Relaxed structures: Cu3Au(111) on Ti-ended Ti2GaC(0001) (211 MAX structure)

The metal film is strained to fit the substrate, and the learned potential PET-MAD placed it. DFT then relaxed the substrate's upper half and the film's two nearest planes, with the rest of the film rigid.

The interface (16 Au, 26 C, 48 Cu, 26 Ga and 52 Ti atoms), relaxed in r2SCAN+rVV10:
168
Lattice="-10.7141 2.6511 0 -7.6529 -7.9532 0 0 0 30.65" pbc="T T F"
Ga -9.184 -7.069 5.5
Ga -16.837 -4.418 5.5
Ga -13.776 -4.418 5.5
Ga -10.715 -4.418 5.5
Ga -7.654 -4.418 5.5
Ga -4.593 -4.418 5.5
Ga -12.246 -1.767 5.5
Ga -9.184 -1.767 5.5
Ga -6.123 -1.767 5.5
Ga -3.062 -1.767 5.5
Ga -10.715 0.884 5.5
Ga -7.654 0.884 5.5
Ga -4.593 0.884 5.5
Ti -13.775 -6.185 7.637
Ti -10.714 -6.185 7.637
Ti -7.652 -6.185 7.637
Ti -15.305 -3.534 7.637
Ti -12.244 -3.534 7.637
Ti -9.183 -3.534 7.637
Ti -6.122 -3.534 7.637
Ti -13.775 -0.883 7.637
Ti -10.714 -0.883 7.637
Ti -7.652 -0.883 7.637
Ti -4.591 -0.883 7.637
Ti -1.53 -0.883 7.637
Ti -9.183 1.768 7.637
C -15.306 -5.302 8.8
C -12.245 -5.302 8.8
C -9.183 -5.302 8.8
C -6.122 -5.302 8.8
C -13.775 -2.651 8.8
C -10.714 -2.651 8.8
C -7.653 -2.651 8.8
C -4.592 -2.651 8.8
C -12.245 0 8.8
C -9.183 0 8.8
C -6.122 0 8.8
C -3.061 0 8.8
C 0 0 8.8
Ti -9.184 -7.069 9.931
Ti -16.837 -4.418 9.931
Ti -13.775 -4.418 9.931
Ti -10.714 -4.418 9.931
Ti -7.653 -4.418 9.931
Ti -4.592 -4.418 9.931
Ti -12.245 -1.767 9.931
Ti -9.184 -1.767 9.931
Ti -6.122 -1.767 9.931
Ti -3.061 -1.767 9.931
Ti -10.714 0.884 9.931
Ti -7.653 0.884 9.931
Ti -4.592 0.884 9.931
Ga -13.778 -6.177 12.137
Ga -10.704 -6.192 12.123
Ga -7.628 -6.191 12.129
Ga -12.259 -3.551 12.129
Ga -15.305 -3.546 12.139
Ga -9.183 -3.539 12.123
Ga -6.12 -3.53 12.126
Ga -13.784 -0.897 12.12
Ga -10.712 -0.885 12.124
Ga -7.648 -0.873 12.128
Ga -4.594 -0.873 12.121
Ga -1.511 -0.89 12.12
Ga -9.174 1.768 12.138
Ti -9.157 -7.076 14.3
Ti -10.716 -4.43 14.305
Ti -7.645 -4.422 14.31
Ti -4.599 -4.424 14.314
Ti -12.252 -1.781 14.295
Ti -9.172 -1.772 14.296
Ti -6.111 -1.761 14.304
Ti -3.052 -1.775 14.276
Ti -10.698 0.872 14.314
Ti -7.638 0.893 14.345
Ti -4.586 0.898 14.312
Ti -16.827 -4.437 14.35
Ti -13.788 -4.426 14.353
C -9.171 -5.31 15.43
C -10.716 -2.666 15.421
C -7.638 -2.652 15.438
C -4.582 -2.648 15.438
C -12.237 -0.016 15.426
C -3.041 0.001 15.41
C -15.301 -5.31 15.529
C -12.238 -5.297 15.482
C -6.141 -5.296 15.468
C -13.792 -2.649 15.47
C -9.173 -0.021 15.459
C -6.095 0.011 15.466
C -10.704 2.624 15.482
Ti -10.682 -6.2 16.589
Ti -7.659 -6.214 16.628
Ti -15.361 -3.485 16.647
Ti -12.245 -3.501 16.611
Ti -9.182 -3.524 16.565
Ti -6.109 -3.517 16.621
Ti -13.768 -0.867 16.591
Ti -10.712 -0.934 16.587
Ti -7.613 -0.902 16.591
Ti -4.531 -0.883 16.572
Ti -1.555 -0.912 16.577
Ti -13.726 -6.187 16.676
Ti -9.192 1.701 16.66
Cu -16.746 -4.816 18.738
Cu -4.552 -3.991 18.732
Cu -7.753 -2.961 18.747
Cu -8.868 -7.649 18.831
Au -9.27 -5.13 18.764
Cu -11.743 -4.806 18.777
Au -14.191 -4.292 18.795
Cu -10.413 -2.63 18.801
Cu -12.754 -1.907 18.819
Cu -3.109 -1.786 18.76
Au -5.907 -1.157 18.788
Cu -8.898 -0.701 18.752
Au -11.172 0.471 18.779
Cu -3.825 0.613 18.82
Cu -6.66 -5.136 18.859
Cu -7.465 1.189 18.869
Au -12.668 -6.06 20.837
Cu -15.895 -2.779 20.848
Cu -6.039 -2.811 20.799
Cu -9.503 0.701 20.823
Au -7.294 -7.264 20.895
Cu -9.979 -6.615 20.885
Cu -15.319 -5.283 20.928
Cu -8 -4.631 20.935
Cu -10.629 -4.076 20.908
Au -3.339 -3.351 20.88
Cu -13.311 -3.325 20.949
Au -8.794 -2.037 20.917
Cu -1.53 -1.316 20.924
Cu -11.375 -1.247 20.876
Cu -4.277 -0.765 20.91
Cu -6.864 -0.106 20.943
Cu -8.378 -6.217 22.932
Cu -11.057 -5.554 22.932
Cu -13.735 -4.891 22.932
Cu -16.414 -4.229 22.932
Au -6.465 -4.229 22.932
Cu -9.143 -3.566 22.932
Au -11.822 -2.903 22.932
Cu -14.5 -2.24 22.932
Cu -4.552 -2.24 22.932
Cu -7.23 -1.578 22.932
Cu -9.909 -0.915 22.932
Cu -12.587 -0.252 22.932
Au -2.638 -0.252 22.932
Cu -5.317 0.411 22.932
Au -7.995 1.073 22.932
Cu -10.674 1.736 22.932
Cu -6.848 -5.775 25.077
Au -9.526 -5.112 25.077
Cu -12.205 -4.45 25.077
Au -14.883 -3.787 25.077
Cu -4.934 -3.787 25.077
Cu -7.613 -3.124 25.077
Cu -10.291 -2.461 25.077
Cu -12.97 -1.798 25.077
Cu -3.021 -1.798 25.077
Au -5.7 -1.136 25.077
Cu -8.378 -0.473 25.077
Au -11.057 0.19 25.077
Cu -1.108 0.19 25.077
Cu -3.786 0.853 25.077
Cu -6.465 1.515 25.077
Cu -9.143 2.178 25.077

The substrate's slab alone (26 C, 26 Ga and 52 Ti atoms), relaxed in r2SCAN+rVV10:
104
Lattice="-10.7141 2.6511 0 -7.6529 -7.9532 0 0 0 30.65" pbc="T T F"
Ga -9.184 -7.069 5.5
Ga -16.837 -4.418 5.5
Ga -13.776 -4.418 5.5
Ga -10.715 -4.418 5.5
Ga -7.654 -4.418 5.5
Ga -4.593 -4.418 5.5
Ga -12.246 -1.767 5.5
Ga -9.184 -1.767 5.5
Ga -6.123 -1.767 5.5
Ga -3.062 -1.767 5.5
Ga -10.715 0.884 5.5
Ga -7.654 0.884 5.5
Ga -4.593 0.884 5.5
Ti -13.775 -6.185 7.637
Ti -10.714 -6.185 7.637
Ti -7.652 -6.185 7.637
Ti -15.305 -3.534 7.637
Ti -12.244 -3.534 7.637
Ti -9.183 -3.534 7.637
Ti -6.122 -3.534 7.637
Ti -13.775 -0.883 7.637
Ti -10.714 -0.883 7.637
Ti -7.652 -0.883 7.637
Ti -4.591 -0.883 7.637
Ti -1.53 -0.883 7.637
Ti -9.183 1.768 7.637
C -15.306 -5.302 8.8
C -12.245 -5.302 8.8
C -9.183 -5.302 8.8
C -6.122 -5.302 8.8
C -13.775 -2.651 8.8
C -10.714 -2.651 8.8
C -7.653 -2.651 8.8
C -4.592 -2.651 8.8
C -12.245 0 8.8
C -9.183 0 8.8
C -6.122 0 8.8
C -3.061 0 8.8
C 0 0 8.8
Ti -9.184 -7.069 9.931
Ti -16.837 -4.418 9.931
Ti -13.775 -4.418 9.931
Ti -10.714 -4.418 9.931
Ti -7.653 -4.418 9.931
Ti -4.592 -4.418 9.931
Ti -12.245 -1.767 9.931
Ti -9.184 -1.767 9.931
Ti -6.122 -1.767 9.931
Ti -3.061 -1.767 9.931
Ti -10.714 0.884 9.931
Ti -7.653 0.884 9.931
Ti -4.592 0.884 9.931
Ga -13.775 -6.186 12.116
Ga -10.714 -6.186 12.116
Ga -7.653 -6.186 12.116
Ga -15.306 -3.535 12.116
Ga -12.245 -3.535 12.116
Ga -9.184 -3.535 12.116
Ga -6.122 -3.535 12.116
Ga -13.775 -0.884 12.116
Ga -10.714 -0.884 12.116
Ga -7.653 -0.884 12.116
Ga -4.592 -0.884 12.116
Ga -1.531 -0.884 12.116
Ga -9.184 1.767 12.116
Ti -9.185 -7.069 14.291
Ti -16.838 -4.418 14.291
Ti -13.776 -4.419 14.291
Ti -10.715 -4.418 14.291
Ti -7.654 -4.418 14.291
Ti -4.593 -4.418 14.291
Ti -12.246 -1.767 14.291
Ti -9.185 -1.767 14.291
Ti -6.123 -1.767 14.291
Ti -3.062 -1.767 14.291
Ti -10.715 0.884 14.291
Ti -7.654 0.884 14.291
Ti -4.593 0.884 14.291
C -15.307 -5.302 15.458
C -12.246 -5.302 15.458
C -9.185 -5.302 15.458
C -6.124 -5.302 15.458
C -13.777 -2.651 15.458
C -10.715 -2.651 15.458
C -7.654 -2.651 15.458
C -4.593 -2.651 15.458
C -12.246 0.001 15.458
C -9.185 0 15.458
C -6.124 0 15.458
C -3.062 0 15.458
C -0.001 0 15.458
Ti -13.776 -6.185 16.573
Ti -10.715 -6.185 16.573
Ti -7.654 -6.185 16.573
Ti -15.307 -3.534 16.573
Ti -12.245 -3.534 16.573
Ti -9.184 -3.534 16.573
Ti -6.123 -3.534 16.573
Ti -13.776 -0.883 16.573
Ti -10.715 -0.883 16.573
Ti -7.654 -0.883 16.573
Ti -4.592 -0.883 16.573
Ti -1.531 -0.883 16.573
Ti -9.184 1.768 16.573

The strained film alone (16 Au and 48 Cu atoms), relaxed in r2SCAN+rVV10:
64
Lattice="-10.7141 2.6511 0 -7.6529 -7.9532 0 0 0 30.65" pbc="T T F"
Au -9.922 -5.115 19.03
Au -15.279 -3.789 19.03
Au -6.096 -1.138 19.03
Au -11.453 0.187 19.03
Cu -7.212 -5.651 19.14
Cu -12.569 -4.326 19.14
Cu -5.455 -3.825 19.141
Cu -7.915 -3.217 19.14
Cu -10.812 -2.5 19.141
Cu -13.272 -1.892 19.14
Cu -3.386 -1.675 19.14
Cu -8.743 -0.349 19.14
Cu -1.629 0.151 19.141
Cu -4.089 0.759 19.14
Cu -6.986 1.477 19.141
Cu -9.446 2.085 19.14
Au -7.626 -7.323 21.085
Cu -10.295 -6.625 21.136
Au -12.983 -5.997 21.085
Cu -5.686 -5.36 21.137
Cu -15.652 -5.299 21.136
Cu -8.425 -4.682 21.137
Cu -11.043 -4.035 21.137
Cu -13.782 -3.356 21.137
Au -3.799 -3.346 21.085
Cu -6.469 -2.648 21.136
Au -9.156 -2.021 21.085
Cu -1.86 -1.383 21.137
Cu -11.826 -1.323 21.136
Cu -4.599 -0.705 21.137
Cu -7.217 -0.058 21.137
Cu -9.956 0.62 21.137
Cu -8.771 -6.217 23.149
Cu -11.45 -5.554 23.149
Cu -14.128 -4.891 23.149
Cu -16.807 -4.228 23.149
Au -6.858 -4.228 23.149
Cu -9.537 -3.565 23.149
Au -12.215 -2.903 23.149
Cu -14.894 -2.24 23.149
Cu -4.945 -2.24 23.149
Cu -7.624 -1.577 23.149
Cu -10.302 -0.914 23.149
Cu -12.981 -0.252 23.149
Au -3.032 -0.252 23.149
Cu -5.71 0.411 23.149
Au -8.389 1.074 23.149
Cu -11.067 1.737 23.149
Cu -7.241 -5.775 25.294
Au -9.919 -5.112 25.294
Cu -12.598 -4.449 25.294
Au -15.276 -3.786 25.294
Cu -5.328 -3.786 25.294
Cu -8.006 -3.124 25.294
Cu -10.685 -2.461 25.294
Cu -13.363 -1.798 25.294
Cu -3.414 -1.798 25.294
Au -6.093 -1.135 25.294
Cu -8.771 -0.473 25.294
Au -11.45 0.19 25.294
Cu -1.501 0.19 25.294
Cu -4.18 0.853 25.294
Cu -6.858 1.516 25.294
Cu -9.537 2.178 25.294
